Relaxed structures: WC on InGaAs2(001)

The contact is strained to fit the semiconductor's face, in one or more orientations, and the learned potential PET-MAD chose the terminations. DFT then relaxed each cell, with the semiconductor's middle held.

A periodic cell with two interfaces (As31C36Ga13In16W40), relaxed in r2SCAN:
136
Lattice="8.3083 0 0 0 8.3083 0 -3.4904 -0.8568 33.889" pbc="T T T"
As 2.077 0 0
As 6.231 0 0
As 2.077 4.154 0
As 6.231 4.154 0
In 2.077 2.077 1.597
In 6.231 2.077 1.597
In 2.077 6.231 1.597
In 6.231 6.231 1.597
As 0 2.077 3.195
As 4.154 2.077 3.195
As 0 6.231 3.195
As 4.154 6.231 3.195
Ga 0 0 4.557
Ga 4.154 0 4.557
Ga 0 4.154 4.557
Ga 4.154 4.154 4.557
As 6.262 -0.067 5.946
As 6.204 4.077 5.939
As 2.094 4.174 5.886
As 2.055 -0.008 5.957
In 2.358 2.133 7.593
In 6.04 1.99 7.69
In 6.293 6.14 7.678
In 1.918 6.164 7.686
As -0.078 3.849 8.757
As 4.043 8.014 8.777
Ga 4.487 4.464 9.01
As 0.334 0.304 9.099
W 4.13 2.005 10.002
W -0.015 6.155 10.004
W 6.247 -0.161 10.067
W 2.107 3.984 10.065
C 5.636 3.484 10.527
C 1.483 7.611 10.541
C -0.583 1.379 10.558
C 3.571 5.532 10.567
W -0.623 3.416 11.215
W 3.53 7.569 11.22
W 1.487 1.366 11.296
W 5.634 5.516 11.268
C 5.103 0.827 11.626
C 0.943 4.977 11.62
C 3.03 2.911 11.679
C -1.127 7.064 11.677
W -1.134 0.808 12.51
W 5.089 2.898 12.489
W 3.016 4.971 12.503
W 0.92 7.052 12.501
C 2.473 0.301 12.899
C 0.416 2.359 12.897
C 6.627 4.451 12.894
C 4.57 6.515 12.896
W 4.556 0.283 13.711
W 2.476 2.355 13.728
W 0.397 4.44 13.71
W 6.628 6.508 13.722
C -0.121 -0.242 14.14
C 6.106 1.834 14.138
C 4.038 3.915 14.139
C 1.949 5.989 14.139
W 1.94 -0.257 14.954
W -0.138 1.823 14.955
W 6.094 3.895 14.951
W 4.015 5.976 14.952
C 3.492 1.29 15.365
C 1.413 3.378 15.361
C -0.665 5.444 15.364
C 5.569 7.53 15.361
W 5.552 1.279 16.179
W 3.477 3.358 16.18
W 1.397 5.434 16.179
W -0.677 7.512 16.179
C 0.878 0.761 16.595
C -1.197 2.836 16.604
C 5.032 4.916 16.595
C 2.958 6.989 16.603
W 2.941 0.743 17.421
W 0.865 2.825 17.412
W -1.214 4.897 17.421
W 5.02 6.979 17.411
C -1.739 0.218 17.816
C 4.479 2.279 17.841
C 2.415 4.373 17.816
C 0.324 6.434 17.841
W 0.311 0.213 18.637
W -1.744 2.274 18.642
W 4.465 4.367 18.637
W 2.41 6.428 18.642
C 3.969 -0.301 19.092
C 1.901 1.777 19.08
C -0.185 3.854 19.092
C 6.054 5.93 19.08
W 6.023 -0.309 19.847
W 1.868 3.845 19.848
W 3.951 1.754 19.871
W -0.204 5.908 19.87
C 5.519 3.318 20.212
C 1.364 7.472 20.212
C -0.74 1.22 20.261
C 3.414 5.375 20.26
W 1.272 1.239 21.015
W 5.427 5.394 21.015
W -0.705 3.228 21.064
W 3.449 7.382 21.064
As 5.041 3.007 22.09
As 0.888 7.161 22.09
As 1.501 3.42 22.394
As 5.654 7.576 22.393
In 2.904 1.047 23.434
In -1.251 5.202 23.434
In -1.328 1.362 23.594
In 2.828 5.515 23.592
As 0.769 1.165 25.199
As 4.837 1.277 25.244
As 4.924 5.32 25.199
As 0.684 5.43 25.243
Ga 0.649 3.286 26.551
Ga 4.752 3.315 26.638
Ga 4.803 7.44 26.551
Ga 0.598 7.468 26.637
As -1.427 3.296 27.947
As 2.727 7.45 27.947
As 2.687 3.3 27.978
As -1.467 7.455 27.978
In -1.413 1.22 29.566
In 2.741 1.22 29.566
In -1.413 5.374 29.566
In 2.741 5.374 29.566
As 0.664 1.22 31.164
As 4.818 1.22 31.164
As 0.664 5.374 31.164
As 4.818 5.374 31.164
Ga 0.664 3.297 32.526
Ga 4.818 3.297 32.526
Ga 0.664 7.451 32.526
Ga 4.818 7.451 32.526

A periodic cell with two interfaces (As40C48Ga21In20W60), relaxed in r2SCAN:
189
Lattice="4.1541 4.1541 0 -12.4624 8.3083 0 -4.5664 3.0429 36.9717" pbc="T T T"
As -6.231 4.154 0
As -2.077 4.154 0
As 2.077 4.154 0
As -10.385 8.308 0
As -6.231 8.308 0
In -2.077 2.077 1.597
In -6.231 6.231 1.597
In -2.077 6.231 1.597
In -10.385 10.385 1.597
In -6.231 10.385 1.597
As 0 2.077 3.195
As -8.308 6.231 3.195
As -4.154 6.231 3.195
As 0 6.231 3.195
As -8.308 10.385 3.195
Ga -4.154 4.154 4.557
Ga 0 4.154 4.557
Ga -12.462 8.308 4.557
Ga -8.308 8.308 4.557
Ga -4.154 8.308 4.557
As -2.098 4.02 5.929
As 2.064 4.07 5.929
As -6.205 4.157 5.933
As -6.241 8.261 5.923
As -10.383 8.385 5.932
In -2.032 6.153 7.41
In -6.358 10.401 7.391
In -1.985 1.907 7.604
In -6.157 6.214 7.584
In -10.591 10.391 7.683
As -8.407 6.206 8.945
As -0.056 5.966 9.107
As -3.983 6.461 9.142
As -8.313 10.768 9.097
As -0.141 2.562 9.282
Ga -4.033 4.114 9.736
Ga -8.411 8.473 9.797
In -4.338 9.631 11.439
Ga -12.752 9.795 11.486
Ga -0.399 5.638 11.578
Ga -3.525 6.658 11.637
Ga -7.91 11.076 11.589
As -2.397 3.687 11.675
As -5.537 4.527 11.742
As -10.137 8.759 11.673
As -10.757 12.055 11.704
As -6.958 8.173 11.792
W -4.164 3.268 13.696
W -8.352 9.466 13.691
W -11.128 10.203 13.71
W -1.411 2.611 13.806
W 0.664 4.702 13.834
W -2.089 5.323 13.763
W -4.886 5.987 13.789
W -7.641 6.719 13.806
W -10.431 7.377 13.809
W -2.807 8.092 13.797
W -5.549 8.798 13.83
W -9.035 12.303 13.767
C -3.697 4.856 15.141
C -9.942 9.001 15.127
C -7.876 11.078 15.141
C -10.619 11.784 15.146
C -2.992 2.105 15.177
C -0.93 4.177 15.182
C -6.478 5.533 15.173
C -9.245 6.235 15.188
C -1.625 6.934 15.153
C -4.4 7.611 15.179
C -7.169 8.317 15.153
C -12.698 9.712 15.152
W -1.402 2.567 16.623
W -4.175 3.255 16.609
W 0.674 4.646 16.627
W -2.097 5.333 16.613
W -4.87 6.015 16.619
W -7.645 6.709 16.622
W -10.419 7.403 16.613
W -2.792 8.095 16.618
W -5.568 8.787 16.621
W -8.344 9.477 16.599
W -11.099 10.178 16.597
W -9.024 12.251 16.604
C -3.013 2.093 18.033
C -0.935 4.17 18.04
C -3.706 4.856 18.029
C -6.477 5.545 18.03
C -9.252 6.242 18.032
C -1.625 6.932 18.025
C -4.4 7.622 18.03
C -7.179 8.32 18.025
C -9.942 9.014 18.021
C -12.706 9.705 18.028
C -7.868 11.087 18.027
C -10.628 11.782 18.028
W -4.178 3.25 19.459
W -2.102 5.327 19.46
W -4.873 6.018 19.457
W -7.646 6.713 19.457
W -10.416 7.409 19.458
W -2.795 8.095 19.457
W -5.569 8.789 19.455
W -8.338 9.484 19.457
W -11.104 10.179 19.459
W -13.871 10.87 19.467
W -9.027 12.255 19.459
W -11.795 12.947 19.468
C -3.013 2.084 20.901
C -0.936 4.163 20.897
C -3.709 4.853 20.88
C -6.477 5.543 20.882
C -9.247 6.24 20.878
C -1.63 6.93 20.884
C -4.401 7.623 20.878
C -7.172 8.318 20.883
C -9.938 9.013 20.89
C -12.708 9.707 20.893
C -7.863 11.088 20.892
C -10.632 11.782 20.895
W -4.184 3.249 22.3
W -2.105 5.327 22.304
W -4.873 6.013 22.296
W -7.64 6.709 22.294
W -10.407 7.407 22.306
W -2.797 8.094 22.298
W -5.562 8.786 22.29
W -8.328 9.483 22.315
W -11.099 10.18 22.311
W -13.875 10.866 22.328
W -9.026 12.256 22.309
W -11.796 12.945 22.328
C -3.702 4.867 23.741
C -6.467 5.535 23.732
C -9.255 6.235 23.72
C -1.65 6.923 23.748
C -4.394 7.613 23.736
C -3.025 2.076 23.8
C -0.946 4.164 23.764
C -7.17 8.309 23.759
C -9.934 9.019 23.757
C -12.705 9.721 23.768
C -7.855 11.09 23.774
C -10.636 11.779 23.774
W -4.221 3.278 25.084
W -2.114 5.337 25.111
W -4.859 6.023 25.136
W -7.642 6.66 25.111
W -10.378 7.411 25.111
W -5.542 8.796 25.082
W -11.09 10.179 25.132
W -9.035 12.288 25.106
W -2.83 8.099 25.174
W -8.326 9.475 25.18
W -13.861 10.907 25.209
W -11.838 12.906 25.207
As -7.007 8.095 27.08
As -7.796 11.2 27.117
As -3.293 2.347 27.155
As -3.325 6.491 27.259
As -12.279 11.086 27.342
In -5.405 4.545 27.543
In -4.502 9.612 27.646
In -9.836 9.05 27.743
In -10.098 12.671 27.774
Ga -4.495 7.531 29.529
Ga -8.814 7.338 29.642
Ga -4.649 3.556 29.856
Ga -12.834 10.593 29.854
Ga -8.781 12.249 30.139
As -6.65 7.225 30.941
As -14.975 11.373 30.967
As -2.544 7.187 31.071
As -10.836 11.35 31.096
As -6.667 11.337 31.072
In -6.644 5.12 32.649
In -2.489 5.12 32.649
In -10.798 9.274 32.649
In -6.644 9.274 32.649
In -10.798 13.428 32.649
As -4.566 5.12 34.246
As -12.875 9.274 34.246
As -8.721 9.274 34.246
As -4.566 9.274 34.246
As -12.875 13.428 34.246
Ga -4.566 3.043 35.609
Ga -8.721 7.197 35.609
Ga -4.566 7.197 35.609
Ga -12.875 11.351 35.609
Ga -8.721 11.351 35.609
